Relaxed structures from a DFT study of an O vacancy near the interface of amorphous HfO2 on amorphous InGaZnO4

They can include metastable forms and reference structures, such as a clean host or a free molecule. Learned potentials proposed many of the starting structures, and made any amorphous part.

A periodic cell (Ga20Hf40In20O159Zn20, charge +2), relaxed in r2SCAN:
259
Lattice="11 0 0 0 11 0 0 0 26.3517" pbc="T T T"
O 7.913 1.026 0.035
O 6.115 8.373 0.048
In 1.758 9.311 0.232
O 4.448 5.693 0.43
O 5.219 0.067 0.464
Ga 0.9 4.337 0.709
O 3.486 8.267 0.662
In 9.556 2.155 0.884
O 10.4 5.588 0.878
Zn 5.277 2 0.997
O 0.242 7.957 1.122
O 7.654 9.757 1.51
Zn 7.045 7.547 1.578
O 7.234 5.448 1.676
In 4.878 9.572 1.84
In 1.928 1.046 1.923
In 9.734 9.57 1.866
O 0.795 10.289 1.851
O 0.797 2.85 1.984
O 1.888 5.371 1.971
Zn 7.309 0.573 2.082
O 3.707 2.165 2.208
Ga 9.043 5.509 2.246
In 3.679 6.607 2.182
O 8.829 7.455 2.333
O 6.645 2.404 2.39
Ga 0.701 6.775 2.481
O 9.295 0.829 2.62
O 9.249 3.65 2.649
Zn 6.199 4.217 2.781
O 5.411 7.739 2.753
O 3.248 10.46 2.843
Zn 2.993 3.791 2.896
O 2.043 7.821 3.143
O 5.894 10.845 3.428
O 4.574 4.9 3.47
O 10.509 5.925 3.639
Ga 1.661 9.618 3.576
Zn 4.293 0.956 3.727
In 0.147 3.844 3.781
Zn 8.141 2.483 3.865
O 10.375 9.293 3.926
O 1.257 0.635 4.085
In 9.174 7.605 4.541
In 10.217 0.392 4.569
O 2.046 4.03 4.592
O 7.739 5.948 4.59
In 5.879 7.096 4.688
Ga 6.846 10.356 4.901
O 3.788 6.828 4.985
O 7.308 8.621 5.01
O 8.187 0.67 5.227
O 10.26 2.664 5.21
O 6.861 3.229 5.162
O 3.792 1.739 5.417
O 2.137 9.451 5.43
In 3.702 4.807 5.559
Ga 7.349 4.787 5.982
In 2.06 0.626 6.074
Zn 5.462 2.179 6.135
Ga 3.078 8.036 6.125
O 5.984 0.101 6.393
O 5.7 5.563 6.395
O 0.009 10.722 6.441
O 9.982 7.516 6.487
O 4.771 8.53 6.809
Zn 0.464 8.775 6.771
Ga 10.731 3.107 6.939
Ga 7.739 1.033 7.064
O 1.897 7.409 7.363
O 8.396 4.944 7.514
Ga 4.828 10.211 7.534
O 1.081 1.952 7.568
O 3.354 4.385 7.611
O 0.131 4.799 7.557
O 9.252 2.195 7.703
Ga 9.829 6.154 7.662
Zn 5.695 7.054 7.659
O 6.5 2.279 7.806
O 3.086 10.738 7.779
O 8.414 10.613 8.028
Zn 1.841 5.63 8.138
In 10.395 0.373 8.303
O 7.22 7.437 8.736
O 0.556 9.519 8.811
Zn 2.237 2.377 9.024
In 8.032 3.382 9.019
Ga 4.615 4.387 9.016
O 4.648 6.299 9.181
O 5.628 10.446 9.178
O 10.191 6.865 9.421
In 7.489 9.365 9.357
Ga 2.278 10.034 9.353
Zn 5.631 1.395 9.604
O 4.102 2.709 9.645
O 6.316 4.455 9.954
O 3.557 8.864 10.041
O 2.147 5.806 10.138
O 10.141 0.93 10.218
Ga 10.767 8.533 10.181
O 2.243 0.591 10.296
O 7.346 1.881 10.372
Ga 3.431 7.053 10.387
In 6.413 6.592 10.507
O 1.407 2.996 10.737
O 9.172 4.028 10.742
O 9.163 9.306 10.738
Ga 9.656 5.787 10.842
Ga 4.831 9.899 11.107
O 6.351 8.775 11.197
Zn 0.686 1.165 11.294
O 1.088 8.88 11.381
O 4.993 0.693 11.506
In 8.664 0.703 11.595
Ga 1.6 4.625 11.562
O 8.175 6.556 11.63
In 3.38 1.983 11.677
Zn 6.766 3.273 11.69
O 4.649 6.742 11.866
O 0.097 5.728 11.954
O 3.305 4.067 12.197
In 8.378 8.624 12.575
In 9.769 3.307 12.74
O 3.834 9.354 12.76
O 10.618 1.405 12.871
O 7.908 2.249 12.948
Ga 2.006 8.549 12.875
Ga 4.362 5.284 12.969
O 7.654 10.583 13.004
O 6.098 4.495 13.091
O 2.447 1.109 13.348
O 2.182 6.757 13.369
O 0.763 3.919 13.541
Zn 7.548 5.792 13.472
Zn 5.382 8.254 13.499
O 10.02 7.71 13.735
O 7.147 7.629 13.918
O 9.201 4.888 13.954
Hf 0.158 5.979 14.066
Zn 3.4 10.583 14.266
Hf 7.03 1.023 14.495
Hf 1.05 2.028 14.484
O 5.159 2.131 14.706
O 1.936 8.921 14.722
O 4.325 5.538 14.792
Hf 5.754 4.006 15.333
Hf 3.108 7.172 15.332
Zn 8.832 7.575 15.282
O 4.743 8.357 15.342
O 10.203 2.648 15.397
O 8.356 0.065 15.578
O 0.435 0.358 15.646
O 7.517 2.815 15.554
O 1.507 5.879 15.666
O 5.709 10.873 15.67
O 2.285 2.654 15.934
O 7.122 5.399 15.922
O 10.034 6.076 15.953
Hf 9.019 4.237 16.078
O 3.072 10.919 16.122
Hf 9.703 1.015 16.512
Hf 4.414 1.377 16.54
O 7.734 8.051 16.733
Hf 1.323 9.796 16.664
Hf 5.985 9.219 16.935
O 4.85 3.555 17.001
O 2.437 7.854 17.149
O 10.775 8.279 17.093
O 10.972 4.188 17.395
Hf 0.592 6.414 17.407
Hf 1.814 3.31 17.746
O 8.436 4.638 17.928
O 5.256 7.502 17.853
O 10.199 10.586 17.918
O 5.827 1.364 18.008
Hf 6.892 6.136 17.956
O 9.245 2.039 18.212
Hf 9.051 8.783 18.239
O 7.425 10.029 18.317
O 3.343 2.054 18.365
O 2.032 10.227 18.419
O 2.142 5.203 18.509
O 4.857 9.974 18.514
O 0.823 1.977 18.884
Hf 3.552 8.436 18.997
Hf 5.218 3.089 19.102
O 8.135 7.161 19.141
Hf 9.902 3.832 19.199
O 5.897 4.993 19.157
O 10.614 6.001 19.23
Hf 6.303 0.198 19.717
Hf 9.895 0.654 19.652
O 1.65 7.748 19.672
Hf 2.556 0.715 19.787
O 10.02 8.704 20.011
O 6.856 2.378 20.153
O 4.565 1.22 20.41
Hf 1.436 5.799 20.38
O 8.672 4.763 20.478
O 4.268 7.432 20.585
O 3.042 9.834 20.619
O 8.264 10.989 20.628
O 0.558 0.124 20.697
O 0.505 4.058 20.68
O 9.676 2.326 20.797
O 4.246 3.832 20.768
Hf 9.288 6.668 20.874
Hf 0.791 9.057 21.072
O 2.301 1.999 21.415
O 6.04 9.92 21.433
Hf 7.598 3.493 21.663
Hf 4.624 5.674 21.69
O 0.193 6.964 21.738
O 7.926 7.805 21.798
Hf 0.428 2.346 21.9
O 2.537 5.868 22.039
O 6.544 5.207 22.119
Hf 4.173 2.305 22.315
Hf 4.213 9.212 22.276
Hf 7.976 9.752 22.32
O 2.121 8.635 22.602
O 10.131 9.508 22.55
O 4.054 0.188 22.835
O 8.979 5.64 22.838
O 6.202 2.419 22.851
O 5.102 7.37 23.074
O 4.18 4.262 23.228
O 8.729 2.917 23.261
O 0.605 0.855 23.444
O 0.458 3.457 23.53
Hf 7.278 6.709 23.502
Hf 1.545 6.932 23.493
O 8.549 0.112 23.929
O 7.325 8.749 24.044
O 3.296 2.089 24.285
Hf 9.697 4.427 24.359
Hf 10.419 10.426 24.358
O 3.997 9.246 24.501
O 6.149 0.298 24.555
Hf 7.32 2.002 24.576
O 0.101 6.018 24.619
O 2.981 6.319 24.717
O 5.919 5.803 24.823
Hf 4.156 0.228 24.877
O 0.638 8.617 24.884
Hf 1.236 2.041 25.014
Hf 4.047 4.318 25.204
O 8.501 6.324 25.244
Hf 4.619 7.4 25.312
O 8.264 3.591 25.634
O 5.597 3.019 25.716
Hf 7.301 10.005 25.753
O 10.826 0.779 25.917
O 10.772 3.323 25.916
Hf 10.166 7.277 25.876
O 9.323 9.251 25.882
O 2.297 3.672 26.015
O 2.414 0.384 26.113
Zn 6.948 4.911 26.203

A periodic cell (Ga20Hf40In20O159Zn20, charge +2), relaxed in r2SCAN:
259
Lattice="11 0 0 0 11 0 0 0 26.3517" pbc="T T T"
O 7.943 1.04 0.031
O 6.103 8.374 0.085
In 1.764 9.296 0.239
O 5.252 0.078 0.444
O 4.469 5.657 0.425
Ga 0.861 4.347 0.684
O 3.476 8.234 0.672
O 10.34 5.556 0.814
In 9.604 2.106 0.903
Zn 5.292 2.015 1.007
O 0.225 7.92 1.189
O 7.664 9.758 1.518
Zn 7.011 7.507 1.595
O 7.187 5.411 1.748
In 4.892 9.574 1.8
In 1.925 1.037 1.883
O 1.842 5.39 1.947
In 9.735 9.543 1.909
O 0.824 10.248 1.88
O 0.779 2.835 1.95
Zn 7.335 0.589 2.055
O 3.685 2.183 2.164
Ga 9.031 5.491 2.176
In 3.696 6.55 2.156
O 6.663 2.395 2.388
O 8.764 7.414 2.403
O 9.345 0.78 2.619
O 9.243 3.641 2.62
Ga 0.725 6.795 2.577
O 5.36 7.751 2.776
O 3.281 10.5 2.785
Zn 2.936 3.793 2.852
Zn 6.213 4.171 2.978
O 2.112 7.777 3.256
O 5.873 10.883 3.373
O 4.505 4.852 3.473
O 10.466 5.914 3.643
Ga 1.765 9.631 3.568
Zn 4.306 1.029 3.69
In 0.103 3.823 3.749
Zn 8.207 2.464 3.891
O 10.376 9.247 3.964
O 1.293 0.627 4.091
O 1.97 4.043 4.541
In 10.265 0.34 4.594
In 9.139 7.572 4.583
In 5.847 7.306 4.732
Ga 6.877 10.441 4.812
O 7.355 8.727 4.922
O 6.816 3.314 5.031
O 7.511 6.059 4.954
O 8.222 0.718 5.178
O 10.217 2.621 5.154
O 3.945 6.631 5.246
O 3.819 1.951 5.368
O 2.383 9.531 5.358
In 3.667 4.549 5.584
In 2.135 0.638 6.063
Zn 5.548 2.146 6.097
Ga 3.102 8.017 6.066
Ga 7.21 4.703 6.169
O 5.976 0.124 6.287
O 9.926 7.486 6.53
O 0.1 10.649 6.479
O 4.844 8.496 6.739
Zn 0.41 8.746 6.819
Ga 10.733 3.063 6.884
Ga 7.83 0.984 7.048
O 5.544 5.006 6.984
O 1.836 7.438 7.223
O 1.122 1.952 7.454
O 0.088 4.784 7.48
Ga 4.918 10.186 7.482
O 8.395 4.833 7.576
Zn 5.619 6.964 7.644
O 9.305 2.125 7.654
O 6.608 2.246 7.73
O 3.102 4.337 7.659
Ga 9.748 6.094 7.668
O 3.2 10.786 7.749
O 8.512 10.503 7.88
Zn 1.772 5.694 7.983
In 10.446 0.259 8.369
Ga 4.784 4.415 8.746
O 7.197 7.358 8.655
Zn 2.315 2.707 8.762
O 0.742 9.402 8.875
In 8.135 3.27 9.064
O 5.778 10.441 9.055
O 4.517 6.312 9.155
In 7.564 9.3 9.268
O 10.125 6.776 9.439
Ga 2.383 10.228 9.356
Zn 5.627 1.372 9.501
O 4.188 2.779 9.49
O 6.37 4.482 9.922
O 10.016 1.194 10.093
O 1.835 6.439 10.072
Ga 0.458 7.96 10.066
O 2.123 0.815 10.183
O 3.578 9.052 10.166
O 7.301 1.859 10.364
O 1.331 3.311 10.409
Ga 3.48 7.231 10.406
In 6.376 6.57 10.468
O 9.045 9.619 10.751
O 9.09 3.994 10.864
Ga 9.569 5.746 10.914
Zn 0.572 1.552 11.088
O 6.397 8.715 11.079
O 4.929 0.757 11.317
Ga 1.569 4.854 11.33
Ga 4.958 9.918 11.273
In 8.613 0.626 11.535
In 3.349 2.068 11.493
O 0.921 8.901 11.521
Zn 6.767 3.292 11.643
O 8.125 6.577 11.666
O 4.611 6.74 11.798
O 3.202 4.208 12.012
O 0.062 5.731 11.972
In 8.291 8.662 12.405
O 10.643 1.417 12.782
O 7.843 2.177 12.935
In 9.655 3.236 12.864
Ga 4.352 5.3 12.89
O 4.356 9.541 12.984
O 7.454 10.568 13.029
O 6.075 4.504 13.072
O 2.478 1.226 13.246
Ga 0.956 8.375 13.213
O 1.968 6.762 13.441
Zn 7.483 5.845 13.534
O 0.719 3.85 13.609
O 10.248 7.774 13.748
Zn 5.713 8.68 13.938
O 9.149 4.91 13.969
O 7.373 7.727 14.012
Zn 3.265 10.593 14.12
Hf 0.235 5.739 14.159
Hf 1.061 1.97 14.442
Hf 6.983 0.994 14.498
O 5.128 2.098 14.739
O 4.265 5.542 14.711
O 1.885 8.987 14.707
Hf 5.688 4.007 15.326
Hf 3.079 7.213 15.252
Zn 8.984 7.657 15.311
O 10.143 2.64 15.368
O 7.466 2.848 15.531
O 8.366 0.076 15.559
O 0.407 0.334 15.602
O 4.768 8.27 15.555
O 1.591 5.806 15.743
O 5.736 10.826 15.75
O 2.255 2.626 15.921
O 7.06 5.403 15.932
O 10.07 6.053 15.943
O 3.041 10.921 16.041
Hf 8.953 4.229 16.075
Hf 9.706 1.011 16.506
Hf 4.399 1.331 16.544
Hf 1.325 9.814 16.682
O 7.765 8.05 16.763
O 4.802 3.557 17.004
Hf 6.014 9.218 17.049
O 2.423 7.87 17.121
O 10.761 8.272 17.059
O 10.983 4.178 17.397
Hf 0.625 6.419 17.425
Hf 1.828 3.317 17.724
O 8.437 4.648 17.93
O 10.244 10.585 17.915
O 5.83 1.371 18.026
Hf 6.897 6.143 17.978
O 5.297 7.522 18.004
O 9.239 2.032 18.209
Hf 9.074 8.778 18.258
O 3.338 2.034 18.362
O 7.474 10.052 18.38
O 2.08 10.242 18.417
O 2.154 5.201 18.534
O 4.864 10.002 18.576
O 0.83 1.998 18.89
Hf 3.551 8.45 19.016
Hf 5.208 3.09 19.098
Hf 9.918 3.828 19.19
O 5.899 4.987 19.166
O 10.626 6.005 19.229
O 8.153 7.162 19.165
Hf 9.886 0.65 19.655
O 1.651 7.749 19.67
Hf 6.314 0.231 19.757
Hf 2.548 0.73 19.803
O 10.037 8.714 20.026
O 6.852 2.386 20.169
O 4.56 1.236 20.428
Hf 1.44 5.794 20.389
O 8.679 4.761 20.466
O 4.256 7.475 20.636
O 3.017 9.843 20.644
O 8.273 0.014 20.681
O 0.553 0.126 20.695
O 0.492 4.069 20.7
O 9.678 2.329 20.786
O 4.235 3.839 20.767
Hf 9.296 6.661 20.883
Hf 0.801 9.062 21.094
O 2.294 2.01 21.437
O 6.047 9.93 21.459
Hf 7.619 3.503 21.669
Hf 4.635 5.679 21.684
O 0.201 6.963 21.749
O 7.951 7.809 21.822
Hf 0.416 2.357 21.911
O 2.546 5.866 22.045
O 6.55 5.214 22.117
Hf 4.177 2.316 22.315
Hf 4.218 9.208 22.283
Hf 7.98 9.755 22.342
O 2.125 8.631 22.629
O 10.151 9.5 22.572
O 4.05 0.198 22.842
O 8.975 5.611 22.83
O 6.212 2.438 22.86
O 5.104 7.365 23.09
O 4.19 4.272 23.22
O 8.761 2.897 23.258
O 0.6 0.857 23.451
O 0.474 3.462 23.54
Hf 7.289 6.706 23.518
Hf 1.554 6.917 23.495
O 8.567 0.102 23.952
O 7.309 8.754 24.065
O 3.312 2.115 24.306
Hf 9.682 4.442 24.377
Hf 10.432 10.417 24.374
O 6.17 0.31 24.547
O 4.024 9.249 24.51
Hf 7.341 2.014 24.569
O 0.116 6.01 24.627
O 2.992 6.308 24.728
O 5.942 5.811 24.842
Hf 4.176 0.235 24.875
O 0.652 8.606 24.911
Hf 1.238 2.042 25.006
Hf 4.019 4.303 25.188
O 8.525 6.373 25.218
Hf 4.634 7.392 25.3
O 8.215 3.644 25.599
O 5.593 3.039 25.73
Hf 7.311 10.011 25.761
O 10.87 0.754 25.943
O 10.743 3.293 25.903
Hf 10.182 7.279 25.881
O 9.337 9.251 25.902
O 2.266 3.688 26.008
O 2.433 0.364 26.107
Zn 6.813 4.822 26.288

A periodic cell (Ga20Hf40In20O159Zn20, charge +1, net moment 1 μB), relaxed in r2SCAN:
259
Lattice="11 0 0 0 11 0 0 0 26.3517" pbc="T T T"
O 7.891 1.038 0.051
O 6.088 8.38 0.085
In 1.748 9.298 0.252
O 4.425 5.7 0.433
O 5.204 0.074 0.46
Ga 0.879 4.345 0.713
O 3.475 8.262 0.674
In 9.541 2.162 0.9
O 10.369 5.585 0.872
Zn 5.275 2.013 1.008
O 0.237 7.948 1.126
O 7.641 9.776 1.525
Zn 7.025 7.531 1.595
O 7.212 5.442 1.701
In 4.871 9.577 1.838
In 1.905 1.056 1.907
In 9.717 9.566 1.881
O 0.77 10.293 1.851
O 0.779 2.86 1.978
O 1.87 5.386 1.963
Zn 7.303 0.59 2.096
O 3.686 2.173 2.184
In 3.68 6.606 2.207
Ga 9.024 5.526 2.258
O 8.82 7.473 2.325
O 6.65 2.413 2.376
Ga 0.699 6.786 2.495
O 9.29 0.838 2.637
O 9.246 3.665 2.641
O 5.406 7.756 2.769
O 3.228 10.478 2.814
Zn 2.972 3.787 2.893
Zn 6.226 4.208 2.901
O 2.035 7.838 3.151
O 4.542 4.902 3.45
O 5.874 10.857 3.424
O 10.496 5.946 3.644
Ga 1.648 9.639 3.565
Zn 4.274 0.968 3.707
In 0.132 3.854 3.781
Zn 8.178 2.483 3.875
O 10.38 9.305 3.944
O 1.231 0.688 4.066
In 10.215 0.401 4.599
O 2.021 4.052 4.582
O 7.737 6 4.575
In 9.186 7.622 4.567
In 5.883 7.172 4.719
Ga 6.855 10.404 4.888
O 3.786 6.866 4.961
O 7.336 8.677 5.017
O 6.821 3.314 5.055
O 8.19 0.725 5.228
O 10.197 2.717 5.218
O 3.791 1.782 5.382
O 2.157 9.529 5.393
In 3.7 4.836 5.525
In 2.051 0.695 6.045
Ga 7.345 4.826 5.955
Zn 5.467 2.231 6.087
Ga 3.075 8.1 6.074
O 6.003 0.151 6.374
O 5.698 5.597 6.374
O 9.948 7.568 6.543
O 0.012 10.773 6.488
O 4.787 8.561 6.776
Zn 0.432 8.839 6.8
Ga 10.688 3.188 6.939
Ga 7.757 1.071 7.078
O 1.893 7.526 7.332
O 1.05 2.019 7.52
O 8.398 4.95 7.479
Ga 4.845 10.251 7.495
O 3.321 4.516 7.574
O 0.105 4.871 7.582
Ga 9.777 6.211 7.73
Zn 5.676 7.066 7.656
O 3.106 10.791 7.717
O 9.263 2.235 7.758
O 6.503 2.343 7.751
Zn 1.822 5.741 8.058
O 8.464 10.689 8.063
In 10.446 0.475 8.396
O 7.276 7.366 8.675
O 0.554 9.542 8.845
Zn 2.097 2.409 9.042
In 7.991 3.446 9.002
Ga 4.588 4.436 8.964
O 5.655 10.492 9.127
O 4.645 6.354 9.19
In 7.475 9.327 9.224
Ga 2.314 10.081 9.254
Zn 5.552 1.467 9.543
O 10.192 6.859 9.526
O 4.006 2.773 9.562
O 6.281 4.473 9.947
O 2.065 6.05 10.083
O 3.544 8.97 10.065
O 2.125 0.606 10.224
Ga 10.703 8.597 10.2
O 7.296 1.911 10.32
O 10.252 0.914 10.395
Ga 3.458 7.177 10.383
In 6.461 6.578 10.496
O 1.324 3.058 10.722
O 9.063 9.335 10.691
O 9.162 3.962 10.759
Ga 9.689 5.71 10.925
O 6.387 8.764 11.06
Ga 4.886 9.976 11.126
Ga 1.657 4.723 11.31
In 8.501 0.589 11.402
O 4.925 0.819 11.381
O 0.909 9.107 11.534
Zn 0.729 0.319 11.594
In 3.215 2.013 11.574
Zn 6.845 3.245 11.737
O 8.216 6.488 11.702
O 4.626 6.772 11.839
O 3.258 4.136 12.136
O 0.113 5.507 12.078
In 8.172 8.535 12.527
In 9.952 2.999 12.576
Ga 4.479 5.246 12.822
O 4.202 9.473 12.783
O 7.968 2.14 12.941
O 7.686 10.548 13.003
O 2.31 0.933 13.139
O 10.573 0.992 13.079
O 6.154 4.468 13.1
Ga 0.858 8.389 13.228
Zn 5.343 8.178 13.489
O 0.841 3.471 13.646
O 1.761 6.761 13.556
O 10.06 8.58 13.58
Zn 7.742 5.752 13.717
O 7.018 7.505 13.891
O 9.311 4.571 13.953
Zn 3.312 10.39 14.138
Zn 9.848 10.425 14.098
Hf 0.391 5.325 14.219
Hf 7.092 0.96 14.542
O 4.258 5.592 14.648
Hf 1.247 1.683 14.695
O 5.35 2.214 14.774
O 1.804 8.937 14.77
Hf 5.564 4.16 15.298
Hf 2.945 7.167 15.299
O 4.572 8.347 15.339
O 0.216 0.07 15.515
O 8.466 10.774 15.472
O 10.523 2.515 15.69
O 5.707 10.869 15.714
O 2.861 0.17 15.839
O 7.962 2.34 15.784
O 7.172 5.174 15.846
O 1.742 5.548 15.84
O 10.248 5.888 15.822
O 2.488 2.697 15.896
Hf 9.136 4.101 16.11
Hf 4.416 1.411 16.503
Hf 9.559 1.001 16.598
Hf 5.85 9.032 16.788
Hf 1.195 9.728 16.77
O 7.567 8.075 16.888
O 4.841 3.609 17.008
O 2.332 7.819 17.132
O 10.757 8.189 17.128
Hf 0.566 6.326 17.409
O 0.007 4.186 17.493
Hf 1.916 3.398 17.694
O 5.129 7.357 17.779
O 8.513 4.644 17.904
Hf 6.974 6.127 17.93
O 10.452 10.581 17.856
O 5.796 1.346 18.017
Hf 9.057 8.771 18.16
O 9.269 1.96 18.335
O 3.391 2.079 18.334
O 2.284 10.255 18.304
O 5.115 9.812 18.546
O 7.963 10.444 18.51
O 2.161 5.227 18.598
O 0.969 2.115 18.885
Hf 3.559 8.411 19.006
Hf 5.241 3.097 19.103
O 5.974 4.979 19.114
O 8.177 7.161 19.168
Hf 9.973 3.719 19.255
O 10.616 6.033 19.259
Hf 9.688 0.412 19.699
Hf 2.542 0.768 19.747
O 1.633 7.799 19.702
Hf 6.306 0.2 19.76
O 9.964 8.977 19.983
O 6.853 2.385 20.153
O 4.564 1.218 20.408
Hf 1.398 5.824 20.411
O 8.686 4.683 20.47
O 0.552 0.132 20.631
O 4.232 7.401 20.583
O 3.057 9.856 20.597
O 9.718 2.191 20.789
O 4.272 3.84 20.772
O 0.457 4.076 20.767
O 8.116 0.12 20.929
Hf 9.256 6.584 20.899
Hf 0.757 9.097 21.084
O 2.309 1.996 21.419
O 5.993 9.847 21.439
Hf 7.57 3.48 21.683
Hf 4.584 5.675 21.733
O 0.131 7.011 21.737
O 7.947 7.775 21.834
Hf 0.418 2.266 21.885
O 6.519 5.203 22.114
O 2.494 5.886 22.072
Hf 4.155 2.301 22.324
Hf 4.184 9.223 22.275
Hf 7.929 9.721 22.395
O 2.087 8.662 22.606
O 10.1 9.521 22.578
O 4.044 0.192 22.843
O 8.94 5.572 22.828
O 6.175 2.422 22.867
O 5.07 7.355 23.082
O 4.14 4.262 23.243
O 8.708 2.872 23.262
O 0.611 0.81 23.449
O 0.42 3.396 23.534
Hf 7.255 6.682 23.52
Hf 1.516 6.964 23.519
O 8.523 0.066 24.011
O 7.259 8.711 24.093
O 3.279 2.084 24.296
Hf 9.687 4.391 24.355
Hf 10.409 10.408 24.39
O 3.975 9.246 24.509
O 6.132 0.288 24.554
Hf 7.305 1.988 24.586
O 0.069 6.008 24.603
O 2.95 6.345 24.734
O 5.896 5.791 24.838
Hf 4.136 0.224 24.889
O 0.621 8.604 24.899
Hf 1.214 2.042 25.008
Hf 4.025 4.322 25.223
O 8.482 6.319 25.231
Hf 4.607 7.406 25.325
O 8.24 3.592 25.624
O 5.58 3.03 25.721
Hf 7.286 10.01 25.779
O 10.804 0.788 25.922
O 10.753 3.325 25.923
Hf 10.142 7.256 25.889
O 9.306 9.228 25.906
O 2.272 3.677 26.012
O 2.389 0.368 26.113
Zn 6.904 4.877 26.24
